Relaxed surfaces of CuGaS2 (I-42d)

Miller indices refer to the conventional cell with roughly a = 5.3 Å, c = 10.5 Å. A slab's termination, or an adsorbate's site, needn't be the most stable one. Unless it was free, the lattice is the bulk crystal's, which may come from another functional.

A (101) slab (12 Cu, 12 Ga and 24 S atoms), relaxed in r2SCAN+rVV10:
48
Lattice="5.297 0 0 0 11.7415 0 0 0 28.322" pbc="T T F"
S 3.92 10.009 6.846
Cu 4.919 8.487 8.045
S 1.173 0.501 8.085
S 3.937 6.475 8.183
Cu 2.6 2.001 8.504
Ga 2.743 10.551 8.548
Ga 5.039 4.988 9.35
S 1.325 8.879 9.419
S 4.201 2.924 9.505
Ga 0.119 0.959 10.022
Ga 2.674 7.192 9.967
S 3.901 11.128 10.578
S 1.49 5.289 10.654
Cu 2.709 3.416 11.19
Cu 5.288 9.423 11.176
S 1.368 1.692 11.81
S 4.015 7.61 11.786
Cu 0.035 5.825 12.34
Cu 2.689 11.67 12.409
S 4.017 4.053 12.984
S 1.328 9.928 12.972
Ga 0.03 2.264 13.57
Ga 2.675 8.175 13.555
S 1.348 6.399 14.142
S 3.997 0.512 14.18
Ga 2.678 4.646 14.752
Ga 0.027 10.477 14.767
S 1.368 2.858 15.338
S 3.977 8.724 15.35
Cu 0.04 6.982 15.913
Cu 2.684 1.085 15.982
S 4.017 5.219 16.512
S 1.367 11.042 16.536
Cu 0.061 3.494 17.132
Cu 2.639 9.23 17.146
S 4.139 1.622 17.668
S 1.252 7.524 17.745
Ga 2.768 5.951 18.3
Ga 0.026 11.46 18.355
S 1.552 3.987 18.818
S 3.974 9.773 18.903
Ga 2.39 1.923 18.972
Cu 5.248 4.91 19.818
Ga 0.094 8.101 19.774
S 1.289 0.435 20.139
S 3.821 6.409 20.237
Cu 2.271 10.165 20.277
S 1.272 8.643 21.476

A (101) slab (10 Cu, 10 Ga and 20 S atoms), relaxed in r2SCAN+rVV10 with the first 16 atoms held:
40
Lattice="5.297 0 0 -2.6485 5.8708 0 0 0 37.1889" pbc="T T F"
Ga 0 2.286 14.161
S 3.969 0.52 14.752
Ga 2.649 4.624 15.343
S 1.324 2.856 15.937
Cu 2.649 1.091 16.525
S -1.321 5.196 17.116
Cu 0 3.429 17.707
S 3.973 1.665 18.294
Ga 2.649 5.767 18.888
S 1.321 4.001 19.479
Ga 2.649 2.235 20.07
S 1.324 0.467 20.664
Cu 0 4.573 21.252
S 3.976 2.806 21.843
Cu 0 1.04 22.434
S 1.324 5.146 23.022
S 1.014 4.01 7.379
Cu 2.59 5.323 7.879
Cu 2.366 2.719 8.581
S 1.415 0.634 8.865
Ga 0.105 4.655 9.334
S -1.283 2.931 10.033
Ga 0.003 1.127 10.628
S 1.322 5.243 11.211
Cu 2.658 3.483 11.784
S 1.333 1.72 12.392
Cu 0 5.818 12.977
S -1.325 4.053 13.567
Ga 2.647 3.378 23.619
S 1.321 1.607 24.205
Ga 0.011 5.718 24.803
S -1.319 3.954 25.393
Cu -0.001 2.175 26
S 3.969 0.406 26.583
Cu 2.724 4.572 27.219
S 1.409 2.755 27.694
Ga 2.662 0.914 28.42
Ga -0.358 3.161 28.986
S -1.372 5.124 29.083
S 3.98 1.558 30.105
